Relaxed structures from a DFT study of these cases:
- an O vacancy near the interface of amorphous Al2O3 on amorphous InGa3Zn2O8
- an O vacancy with added H near the interface of amorphous Al2O3 on amorphous InGa3Zn2O8

They can include metastable forms and reference structures, such as a clean host or a free molecule. Learned potentials proposed many of the starting structures, and made any amorphous part.

A periodic cell (Al52Ga30HIn10O157Zn20, charge +3), relaxed in r2SCAN:
270
Lattice="11 0 0 0 11 0 0 0 25.3497" pbc="T T T"
Ga 8.373 3.905 0.225
O 7.868 9.397 0.222
O 0.285 9.915 0.285
In 2.521 3.907 0.435
Zn 7.516 0.337 0.719
Zn 3.625 0.681 0.676
O 5.609 7.188 0.698
Ga 9.585 9.111 0.929
Ga 5.546 5.227 0.968
Ga 3.449 7.336 0.998
O 5.795 3.198 1.212
O 3.69 5.468 1.167
O 8.952 5.465 1.165
O 1.525 7.73 1.202
In 10.987 6.199 1.251
O 8.993 2.828 1.613
O 2.997 2.288 1.67
Zn 10.928 2.886 1.662
O 3.302 10.111 1.728
O 0.379 1.008 1.751
Zn 1.454 9.697 1.888
O 6.246 0.356 2.217
O 8.961 10.564 2.159
O 0.798 4.459 2.312
O 9.849 7.811 2.326
Ga 6.016 2.109 2.634
Zn 8.296 6.432 2.745
O 5.997 5.495 2.812
O 3.936 7.817 2.776
Ga 10.291 0.407 3.114
O 7.237 8.003 3.108
Zn 8.664 3.731 3.235
Ga 5.615 7.266 3.339
Ga 2.789 2.002 3.44
Ga 3.867 9.867 3.441
In 7.27 10.01 3.487
O 0.353 9.84 3.566
O 7.271 2.505 3.925
O 4.608 2.555 3.869
Zn 4.73 4.589 3.904
O 0.877 6.691 3.875
Ga 10.682 8.088 3.961
O 2.892 0.347 4.148
Ga 1.218 4.785 4.075
Zn 2.736 7.113 4.243
O 9.988 1.816 4.297
O 8.696 5.27 4.309
O 5.399 9.763 4.455
O 1.723 2.916 4.596
O 3.055 5.203 4.685
O 2.9 8.874 4.998
Zn 1.571 10.327 5.041
O 8.555 10.687 5.023
Ga 8.261 1.545 5.172
O 5.161 7.183 5.165
Ga 5.348 2.45 5.59
O 5.811 4.236 5.68
O 10.122 8.096 5.694
O 0.458 4.652 5.823
Zn 10.683 2.847 5.854
Ga 4.533 8.788 5.945
O 6.574 1.196 6.105
In 7.759 4.961 6.171
Zn 4.747 5.868 6.442
O 8.715 2.85 6.502
In 2.384 3.887 6.523
Zn 10.698 6.304 6.551
O 0.683 10.36 6.703
O 3.893 2.311 6.769
In 9.102 9.623 6.761
O 4.399 10.402 7.002
Ga 6.185 10.797 7.238
O 7.076 9.218 7.278
Zn 1.848 0.686 7.434
O 1.333 6.983 7.39
O 0.919 2.405 7.486
O 9.13 5.751 7.464
Ga 0.857 8.699 7.602
O 6.301 5.969 7.678
O 4.213 7.957 7.732
O 3.606 5.037 7.768
O 9.014 0.301 8.211
In 7.987 2.168 8.434
O 10.166 8.802 8.436
Ga 4.392 1.824 8.482
O 6.081 1.059 8.675
Zn 2.801 6.653 8.699
Ga 3.821 9.653 8.677
In 6.164 7.795 8.754
Ga 5.43 4.792 8.926
O 2.028 9.295 8.87
O 3.054 0.678 8.979
O 7.104 3.932 9.129
Ga 0.331 2.624 9.242
Zn 8.771 5.025 9.172
O 4.51 3.237 9.632
O 9.609 3.15 9.57
O 5.354 9.558 9.703
O 1.529 3.903 9.864
Ga 9.506 7.915 9.866
O 4.771 6.219 9.969
O 7.741 7.541 10.045
Ga 9.54 10.975 9.96
Zn 1.623 10.716 10.133
O 0.187 0.971 10.243
O 9.888 6.19 10.417
Zn 6.218 0.108 10.485
O 1.927 6.811 10.613
O 8.09 0.928 10.698
Ga 3.09 3.417 10.735
O 9.874 9.458 11.026
In 0.573 5.312 11.19
O 2.751 9.748 11.294
Zn 7.918 6.342 11.641
In 8.962 2.595 11.678
O 2.601 2.015 11.842
Ga 4.444 6.252 11.78
Ga 2.072 8.18 11.847
O 5.244 0.707 12.052
O 10.927 3.415 12.128
O 3.631 4.564 12.113
O 8.21 4.509 12.172
Zn 3.43 0.19 12.319
O 6.1 6.826 12.35
Ga 0.85 1.599 12.608
O 3.485 7.465 12.849
Ga 9.855 9.11 12.886
O 10.046 1.138 13.03
O 8.475 7.882 12.992
O 0.566 8.29 13.057
O 0.508 5.625 13.317
O 1.711 0.082 13.407
Ga 6.696 8.207 13.392
Ga 6.298 0.991 13.479
O 7.448 2.394 13.542
Zn 3.164 3.35 13.513
Al 7.987 4.089 13.848
O 6.836 10.148 13.808
Al 0.128 4.033 13.916
O 1.339 2.724 14.049
Al 0.583 7.035 14.338
O 9.537 3.777 14.637
Al 3.72 7.53 14.625
O 9.686 9.956 14.576
O 7.503 5.596 14.68
Ga 9.742 0.863 14.833
O 5.069 1.621 14.859
O 5.736 7.676 14.94
H 4.284 1.054 15.013
O 4.174 5.786 15
O 3.412 9.35 14.996
Al 2.015 10.521 15.023
O 2.072 6.913 15.222
Al 5.864 5.832 15.448
O 3.23 3.518 15.503
O 10.23 7.3 15.457
Al 7.393 10.022 15.482
O 0.824 4.348 15.795
Al 2.571 5.247 15.801
O 2.475 0.997 15.921
Al 1.546 2.546 15.867
Al 8.577 6.609 15.853
O 8.228 0.48 15.954
O 0.786 9.719 16.037
O 10.726 1.896 16.073
O 8.132 8.469 16.076
Al 10.108 8.991 16.114
Al 4.746 2.886 16.179
O 5.925 4.169 16.295
Al 9.886 3.597 16.448
O 5.901 9.829 16.421
Al 4.198 9.513 16.589
O 9.046 5.202 16.874
Al 6.278 8.123 16.944
O 8.175 2.899 17.03
O 6.847 6.402 16.977
O 4.369 7.817 17.132
Al 7.388 4.464 17.334
Al 8.039 1.251 17.57
O 4.473 2.039 17.646
O 2.725 5.4 17.552
O 3.079 10.29 17.588
O 1.728 2.636 17.744
Al 1.364 9.698 17.756
Al 2.857 1.093 17.932
O 10.313 9.149 18.038
O 10.472 3.525 18.199
Al 3.078 7.059 18.152
O 1.593 8.022 18.183
O 6.638 0.578 18.362
Al 1.379 4.409 18.362
O 1.072 0.274 18.535
O 9.501 0.851 18.484
Al 0.062 1.841 18.498
O 0.272 5.782 18.514
O 6.911 8.483 18.549
Al 9.622 5.108 18.934
Al 10.946 7.473 18.931
O 7.61 4.898 19.04
O 9.169 6.926 19.031
Al 7.431 6.856 19.096
Al 5.297 1.574 19.222
Al 9.6 10.285 19.337
Al 6.479 10.028 19.53
O 3.555 0.995 19.648
O 4.789 9.387 19.644
O 3.601 6.815 19.785
O 6.137 2.931 20.12
O 2.013 4.296 20.07
O 0.62 1.941 20.207
O 6.072 6.458 20.152
O 8.126 10.13 20.222
Al 1.119 0.199 20.474
Al 6.228 4.708 20.58
O 0.35 7.527 20.645
Al 5.008 7.874 20.647
O 2.231 9.794 20.567
O 5.832 0.486 20.653
O 9.905 4.765 20.65
O 10.599 10.333 20.745
Al 3.905 10.526 20.688
Al 3.07 5.532 20.856
Al 1.416 3.067 21.248
O 4.482 4.594 21.385
Al 6.712 1.832 21.512
Al 1.857 8.202 21.547
O 6.404 8.717 21.464
Al 0.17 5.868 21.552
O 1.924 6.288 21.95
O 3.71 8.246 21.891
Al 7.769 9.642 21.905
O 8.391 2.377 21.972
O 7.312 4.898 22.036
Al 9.006 4.244 22.142
O 1.121 0.454 22.26
O 2.786 2.482 22.254
O 0.497 4.016 22.382
O 4.024 10.973 22.488
Al 10.756 10.216 22.594
Al 4.235 3.405 22.682
O 9.235 9.088 22.719
O 7.233 0.153 22.849
O 5.735 2.484 22.849
O 9.884 6.07 22.755
O 0.941 8.867 23.036
Al 2.588 0.857 23.056
O 5.112 6.416 23.355
Al 8.583 1.422 23.486
Al 6.68 5.78 23.454
Al 4.299 7.919 23.498
Al 5.491 10.832 23.523
Al 9.345 7.5 23.558
O 10.069 0.508 23.874
O 9.346 3.782 23.944
O 7.671 7.142 24.03
Al 0.112 3.991 24.075
O 5.497 9.152 24.098
O 4.119 3.497 24.436
O 2.972 8.025 24.643
O 2.178 0.556 24.703
Al 5.781 2.618 24.779
O 6.703 4.595 24.831
Al 1.142 8.405 24.788
O 5.217 0.873 24.917
O 7.607 1.949 24.881
O 0.984 5.194 25
O 10.358 7.721 24.995
O 0.595 2.615 25.073
Al 6.665 8.213 25.068
Al 0.471 0.769 25.233

A periodic cell (Al52Ga30HIn10O157Zn20, net moment 1 μB), relaxed in r2SCAN:
270
Lattice="11 0 0 0 11 0 0 0 25.3497" pbc="T T T"
Ga 8.357 3.904 0.227
O 7.861 9.382 0.227
O 0.28 9.909 0.278
In 2.506 3.905 0.428
Zn 7.553 0.335 0.707
Zn 3.601 0.682 0.673
O 5.611 7.196 0.745
Ga 9.579 9.094 0.927
Ga 5.535 5.237 0.961
Ga 3.42 7.339 1.006
O 5.779 3.195 1.206
O 3.676 5.47 1.159
O 8.935 5.463 1.162
In 10.967 6.19 1.245
O 1.5 7.727 1.2
O 8.968 2.822 1.616
O 2.983 2.294 1.673
Zn 10.914 2.873 1.688
O 3.284 10.111 1.724
O 0.353 0.992 1.756
Zn 1.434 9.71 1.897
O 8.975 10.557 2.135
O 6.263 0.351 2.175
O 0.772 4.467 2.324
O 9.853 7.797 2.326
Ga 6.026 2.094 2.616
O 5.995 5.504 2.802
Zn 8.29 6.403 2.771
O 3.913 7.823 2.778
O 7.246 7.996 3.115
Ga 10.281 0.382 3.152
Zn 8.677 3.672 3.28
Ga 5.606 7.285 3.318
Ga 3.836 9.863 3.448
Ga 2.808 2.008 3.451
In 7.274 10.014 3.466
O 0.368 9.834 3.596
O 7.263 2.444 3.948
O 4.635 2.533 3.865
Zn 4.757 4.568 3.897
O 0.937 6.718 3.884
Ga 10.7 8.076 3.956
O 2.844 0.342 4.128
Ga 1.255 4.81 4.076
O 9.999 1.855 4.28
O 8.709 5.236 4.308
Zn 2.785 7.137 4.326
O 5.404 9.78 4.396
O 1.743 2.944 4.576
O 3.095 5.209 4.671
O 8.642 10.678 4.929
O 2.937 8.916 5.039
Zn 1.585 10.346 5.132
Ga 8.303 1.519 5.214
O 5.138 7.228 5.151
Ga 5.481 2.445 5.563
O 5.887 4.258 5.616
O 10.024 8 5.634
O 0.514 4.691 5.825
Zn 10.7 2.898 5.862
Ga 4.608 8.859 5.972
O 6.652 1.154 6.141
In 7.795 4.984 6.21
Zn 4.787 5.859 6.391
O 8.754 2.864 6.499
In 2.434 3.846 6.526
Zn 10.742 6.326 6.571
O 4.042 2.425 6.737
In 9.11 9.566 6.689
O 0.533 10.286 6.691
O 4.527 10.45 6.999
O 7.075 9.156 7.204
O 0.951 2.445 7.441
Ga 6.305 10.806 7.405
O 9.179 5.757 7.474
O 1.324 7.044 7.473
O 6.299 6.016 7.635
O 3.633 5.085 7.731
Zn 1.494 0.569 7.77
O 4.199 8.047 7.782
Ga 0.843 8.735 7.77
O 8.84 0.238 8.074
Ga 4.437 1.908 8.452
In 8.023 2.193 8.474
O 10.104 8.851 8.488
O 6.114 1.153 8.725
Zn 2.884 6.7 8.694
Ga 3.847 9.786 8.679
In 6.165 7.822 8.767
O 3.134 0.738 8.904
Ga 5.434 4.827 8.913
O 2.012 9.539 8.89
O 7.117 3.99 9.04
Ga 0.367 2.725 9.213
Zn 8.792 5.076 9.207
O 9.64 3.2 9.517
O 4.498 3.298 9.65
O 5.475 9.698 9.63
O 0.238 0.859 9.703
O 1.615 3.953 9.812
Ga 9.585 10.898 9.777
O 4.827 6.291 9.941
Ga 9.478 7.894 9.919
O 7.749 7.34 9.998
Zn 1.89 0.046 10.375
O 10.012 6.2 10.379
Zn 6.287 0.219 10.611
O 8.209 0.966 10.56
O 2.076 6.932 10.596
Ga 3.09 3.349 10.818
O 9.778 9.447 11.002
In 0.739 5.408 11.153
O 2.985 9.811 11.312
O 2.449 1.764 11.51
In 9.133 2.535 11.668
Zn 7.94 6.186 11.652
Ga 4.471 6.303 11.752
Ga 2.216 8.281 11.877
O 10.97 3.542 11.983
O 5.336 1.025 12.104
O 3.559 4.64 12.065
O 8.174 4.36 12.16
O 6.146 6.663 12.409
Zn 3.691 0.173 12.5
O 10.346 1.061 12.807
Ga 1.107 1.577 12.809
Ga 9.848 9.052 12.847
O 3.561 7.475 12.919
O 8.635 7.637 12.97
O 0.663 8.338 12.99
O 0.647 5.656 13.282
O 2.008 0.1 13.507
Ga 6.841 7.987 13.486
Ga 6.233 1.662 13.608
O 6.798 9.788 13.565
O 8.117 2.088 13.666
Al 0.065 4.071 13.697
O 6.009 3.504 13.813
Zn 4.181 4.093 13.787
Al 7.812 4.027 13.863
O 1.302 2.873 14.071
Al 0.714 7.077 14.269
O 9.735 10.006 14.42
Ga 9.521 0.955 14.57
O 9.557 4.07 14.605
O 7.482 5.569 14.817
Al 3.788 7.516 14.751
O 4.222 5.71 14.996
O 3.413 9.32 15.049
O 5.787 7.596 15.057
Al 2.054 10.508 15.138
Al 6.759 10.607 15.076
O 2.131 6.849 15.236
H 5.332 1.621 15.395
O 10.375 7.287 15.365
O 3.25 3.497 15.546
Al 5.876 5.816 15.664
Al 8.796 6.491 15.708
Al 1.484 2.548 15.849
O 8.139 0.343 15.896
O 10.582 1.927 15.891
Al 2.541 5.19 15.868
O 2.345 0.995 16.043
O 8.286 8.235 16.037
Al 9.997 9.007 15.958
O 0.73 9.687 16.027
O 0.854 4.323 16.111
Al 4.71 2.874 16.333
Al 9.882 3.601 16.391
O 5.829 9.846 16.351
O 5.804 4.223 16.602
Al 6.617 8.232 16.719
Al 4.157 9.422 16.669
O 8.126 2.881 16.906
O 9.041 5.203 16.935
O 4.185 7.719 17.03
O 6.764 6.428 17.182
Al 8.013 1.216 17.448
Al 7.39 4.438 17.378
O 2.711 5.372 17.61
O 3 10.232 17.618
O 4.321 2.055 17.785
O 1.609 2.564 17.804
Al 1.237 9.646 17.755
Al 2.745 1.05 17.95
O 10.277 9.135 18.075
O 10.359 3.48 18.216
Al 1.264 4.383 18.232
Al 3.001 7.038 18.154
O 1.511 7.985 18.221
O 6.577 0.642 18.315
O 6.929 8.609 18.431
O 9.427 0.828 18.466
Al 10.992 1.83 18.549
O 0.992 0.224 18.578
O 0.199 5.763 18.562
Al 7.343 6.9 18.921
Al 10.853 7.461 18.94
Al 9.552 5.087 18.959
O 7.609 4.801 19.092
O 9.084 6.909 19.083
Al 5.205 1.582 19.267
Al 9.541 10.26 19.331
Al 6.465 10.113 19.39
O 3.468 0.916 19.716
O 4.832 9.376 19.683
O 3.566 6.841 19.794
O 1.954 4.278 20.027
O 6.056 2.946 20.144
O 6.068 6.481 20.084
O 8.051 10.083 20.227
O 0.548 1.905 20.259
Al 1.081 0.162 20.474
Al 6.247 4.736 20.518
O 5.838 0.5 20.643
O 2.173 9.729 20.58
O 9.874 4.731 20.679
O 0.281 7.511 20.664
Al 5.009 7.851 20.664
Al 3.841 10.444 20.707
Al 3.021 5.506 20.789
O 10.528 10.339 20.762
Al 1.392 3.068 21.215
O 4.455 4.631 21.378
Al 6.669 1.862 21.493
Al 0.135 5.847 21.531
Al 1.816 8.153 21.534
O 6.346 8.588 21.656
O 1.897 6.263 21.92
O 3.682 8.242 21.9
Al 7.702 9.587 21.9
O 8.347 2.368 21.984
O 7.275 4.906 22.034
O 2.768 2.476 22.238
Al 8.963 4.241 22.151
O 1.111 0.398 22.271
O 0.502 3.999 22.392
O 4.006 10.948 22.493
Al 10.72 10.185 22.585
Al 4.209 3.425 22.659
O 9.192 9.07 22.722
O 5.707 2.493 22.85
O 9.873 6.055 22.771
O 7.203 0.109 22.873
Al 2.572 0.855 23.041
O 0.901 8.829 23.039
O 5.075 6.406 23.443
Al 8.533 1.369 23.468
Al 6.65 5.784 23.451
Al 4.286 7.929 23.499
Al 5.468 10.814 23.533
Al 9.322 7.488 23.555
O 10.038 0.492 23.875
O 9.324 3.795 23.948
Al 0.091 3.989 24.069
O 7.655 7.122 24.057
O 5.448 9.16 24.172
O 4.093 3.506 24.423
O 2.952 8.024 24.647
O 2.156 0.582 24.697
Al 5.755 2.62 24.766
O 6.686 4.589 24.829
Al 1.124 8.396 24.785
O 5.176 0.886 24.902
O 7.588 1.937 24.87
O 0.969 5.187 25.001
O 10.335 7.714 24.998
O 0.555 2.616 25.087
Al 6.647 8.205 25.08
Al 0.446 0.767 25.23

A periodic cell (Al52Ga30HIn10O157Zn20, net moment 1 μB), relaxed in r2SCAN:
270
Lattice="11 0 0 0 11 0 0 0 25.3497" pbc="T T T"
Ga 8.368 3.924 0.224
O 7.884 9.401 0.199
O 0.292 9.921 0.272
In 2.514 3.91 0.444
Zn 7.601 0.365 0.721
Zn 3.623 0.675 0.679
O 5.599 7.199 0.683
Ga 9.593 9.105 0.921
Ga 5.542 5.246 0.958
Ga 3.44 7.354 1.006
O 3.684 5.479 1.149
O 8.957 5.481 1.134
O 5.798 3.207 1.2
O 1.518 7.743 1.192
In 10.993 6.202 1.255
O 8.97 2.828 1.6
O 3 2.285 1.662
Zn 10.913 2.873 1.696
O 3.299 10.094 1.711
O 0.362 0.994 1.764
Zn 1.441 9.721 1.905
O 8.984 10.57 2.123
O 6.27 0.357 2.154
O 0.807 4.458 2.296
O 9.856 7.807 2.307
Ga 6.022 2.096 2.612
O 5.998 5.517 2.793
Zn 8.291 6.4 2.75
O 3.932 7.816 2.781
O 7.244 8.005 3.06
Ga 10.282 0.385 3.164
Zn 8.692 3.642 3.293
Ga 2.808 1.998 3.443
Ga 5.62 7.288 3.352
Ga 3.843 9.853 3.443
In 7.276 10.019 3.458
O 0.365 9.831 3.594
O 0.922 6.711 3.838
O 7.255 2.439 3.948
O 4.629 2.531 3.853
Zn 4.755 4.572 3.89
Ga 10.687 8.072 3.95
O 2.837 0.327 4.112
Ga 1.256 4.803 4.061
O 9.976 1.879 4.261
O 8.704 5.236 4.285
Zn 2.765 7.135 4.307
O 5.41 9.77 4.391
O 1.74 2.942 4.558
O 3.089 5.218 4.657
O 8.649 10.681 4.921
O 2.947 8.902 5.031
Zn 1.587 10.323 5.131
Ga 8.287 1.516 5.223
O 5.179 7.219 5.174
Ga 5.462 2.439 5.561
O 5.865 4.255 5.609
O 10.004 7.985 5.622
O 0.495 4.689 5.801
Zn 10.672 2.904 5.854
Ga 4.618 8.847 5.974
O 6.635 1.149 6.146
In 7.779 4.991 6.182
Zn 4.766 5.85 6.401
O 8.73 2.869 6.508
In 2.414 3.84 6.516
Zn 10.722 6.314 6.559
O 4.011 2.398 6.722
In 9.085 9.548 6.689
O 0.527 10.265 6.693
O 4.519 10.435 7.005
O 7.044 9.133 7.196
O 0.916 2.427 7.42
Ga 6.303 10.796 7.407
O 9.152 5.763 7.472
O 1.303 7.024 7.462
Zn 1.52 0.572 7.696
O 3.609 5.067 7.733
O 6.281 5.984 7.657
O 4.18 8.021 7.772
Ga 0.818 8.714 7.776
O 8.779 0.218 8.092
Ga 4.408 1.869 8.433
In 7.98 2.192 8.48
O 10.077 8.825 8.496
O 6.084 1.125 8.743
Zn 2.842 6.675 8.699
Ga 3.826 9.754 8.67
In 6.131 7.804 8.765
O 3.09 0.71 8.89
Ga 5.397 4.803 8.918
O 2 9.481 8.907
O 7.08 3.973 9.118
Ga 0.321 2.689 9.18
Zn 8.742 5.06 9.178
O 9.612 3.2 9.555
O 4.46 3.262 9.632
O 5.427 9.665 9.66
O 0.171 0.856 9.763
O 1.531 3.943 9.813
Ga 9.529 10.879 9.794
Ga 9.429 7.869 9.917
O 4.746 6.25 9.954
O 7.688 7.359 10.038
Zn 1.817 10.983 10.331
O 9.896 6.16 10.454
Zn 6.268 0.184 10.619
O 8.177 0.957 10.609
O 1.947 6.913 10.589
Ga 3.026 3.335 10.751
O 9.726 9.416 11.021
In 0.657 5.379 11.189
O 2.889 9.787 11.342
O 2.43 1.745 11.483
Zn 7.922 6.137 11.634
In 9.12 2.554 11.651
Ga 4.421 6.213 11.765
Ga 2.113 8.248 11.863
O 10.985 3.537 12.122
O 3.502 4.565 12.068
O 5.356 0.888 12.191
O 8.044 4.289 12.203
O 6.102 6.572 12.418
Zn 3.614 0.18 12.455
Ga 1.053 1.631 12.753
O 10.268 1.164 12.905
O 3.502 7.441 12.859
Ga 9.77 8.999 12.85
O 8.593 7.55 13.011
O 0.595 8.351 13.053
O 0.635 5.714 13.336
Ga 6.778 7.95 13.411
O 1.918 0.132 13.486
O 6.891 9.734 13.604
Ga 6.174 1.404 13.743
O 7.913 2.15 13.807
Zn 3.588 3.724 13.776
Al 8.03 3.996 13.915
Al 0.226 4.113 13.867
O 1.557 2.896 14.013
Al 0.601 7.12 14.361
O 9.669 10.005 14.402
O 5.187 2.829 14.452
Ga 9.542 0.983 14.635
O 9.632 3.993 14.601
Al 3.725 7.488 14.636
O 7.431 5.438 14.815
H 6.035 0.548 15.036
O 4.112 5.676 14.959
O 5.702 7.539 15.016
O 3.382 9.295 15.027
Al 2.03 10.525 15.096
O 2.073 6.939 15.29
Al 7.205 10.098 15.277
O 10.222 7.359 15.467
Al 5.798 5.766 15.558
O 3.112 3.577 15.795
Al 8.589 6.601 15.849
O 10.669 1.968 15.894
Al 1.53 2.582 15.866
O 0.774 4.382 15.872
Al 2.485 5.273 15.9
O 8.347 0.264 16.015
O 2.365 1.009 16.011
O 8.081 8.481 15.977
Al 9.961 9.11 16.002
O 0.704 9.744 16.014
Al 4.721 2.998 16.183
Al 9.952 3.657 16.394
O 5.845 9.801 16.399
Al 4.16 9.46 16.609
O 5.778 4.315 16.672
O 8.144 2.886 16.901
O 9.07 5.211 16.912
Al 6.345 8.149 16.864
O 6.943 6.453 17.068
O 4.357 7.78 17.171
Al 7.416 4.449 17.357
Al 8.081 1.232 17.484
O 4.499 1.934 17.535
O 2.672 5.455 17.638
O 3.009 10.245 17.576
Al 1.253 9.7 17.731
O 1.663 2.633 17.803
Al 2.831 1.077 17.867
O 10.275 9.18 18.053
O 10.419 3.518 18.206
Al 3.046 7.104 18.192
O 1.545 8.043 18.208
O 6.669 0.604 18.32
Al 1.35 4.413 18.389
O 9.486 0.893 18.516
Al 0.052 1.864 18.549
O 6.929 8.546 18.498
O 1.032 0.267 18.567
O 0.247 5.782 18.567
Al 9.598 5.108 18.946
Al 10.905 7.489 18.934
Al 7.406 6.876 18.975
Al 5.296 1.587 19.145
O 7.645 4.858 19.068
O 9.145 6.934 19.057
Al 9.578 10.306 19.339
Al 6.496 10.084 19.415
O 3.563 1.003 19.592
O 4.836 9.399 19.672
O 3.573 6.863 19.828
O 6.103 2.951 20.08
O 2.003 4.304 20.097
O 6.063 6.472 20.067
O 8.093 10.115 20.225
O 0.603 1.943 20.255
Al 1.106 0.193 20.476
Al 6.247 4.735 20.522
O 5.834 0.511 20.607
O 2.247 9.813 20.581
O 9.912 4.757 20.666
O 0.342 7.544 20.652
Al 5.027 7.881 20.664
Al 3.921 10.559 20.661
O 10.573 10.348 20.758
Al 3.061 5.549 20.862
Al 1.415 3.076 21.267
O 4.483 4.619 21.373
Al 6.684 1.864 21.467
Al 0.162 5.884 21.547
Al 1.865 8.212 21.543
O 6.399 8.616 21.587
O 3.71 8.256 21.908
Al 7.74 9.613 21.898
O 8.365 2.383 21.957
O 7.298 4.918 22.015
O 1.913 6.297 21.961
Al 8.99 4.261 22.14
O 1.121 0.446 22.27
O 2.794 2.481 22.25
O 0.508 4.022 22.404
O 4.036 10.989 22.468
Al 10.744 10.216 22.595
Al 4.235 3.427 22.668
O 9.871 6.082 22.748
O 9.223 9.089 22.715
O 7.216 0.135 22.84
O 5.732 2.504 22.826
O 0.938 8.874 23.034
Al 2.593 0.856 23.052
Al 6.669 5.792 23.441
O 5.094 6.41 23.367
Al 8.55 1.401 23.455
Al 4.305 7.928 23.505
Al 5.488 10.835 23.524
Al 9.334 7.507 23.557
O 10.048 0.51 23.864
O 9.334 3.803 23.934
O 7.664 7.141 24.039
Al 0.099 3.991 24.085
O 5.479 9.171 24.134
O 4.114 3.518 24.423
O 2.97 8.032 24.641
O 2.172 0.575 24.7
Al 5.773 2.631 24.767
O 6.697 4.6 24.815
Al 1.144 8.413 24.785
O 5.179 0.903 24.884
O 7.597 1.947 24.855
O 0.981 5.195 24.996
O 10.362 7.726 24.981
O 0.566 2.615 25.086
Al 6.666 8.226 25.073
Al 0.464 0.773 25.242
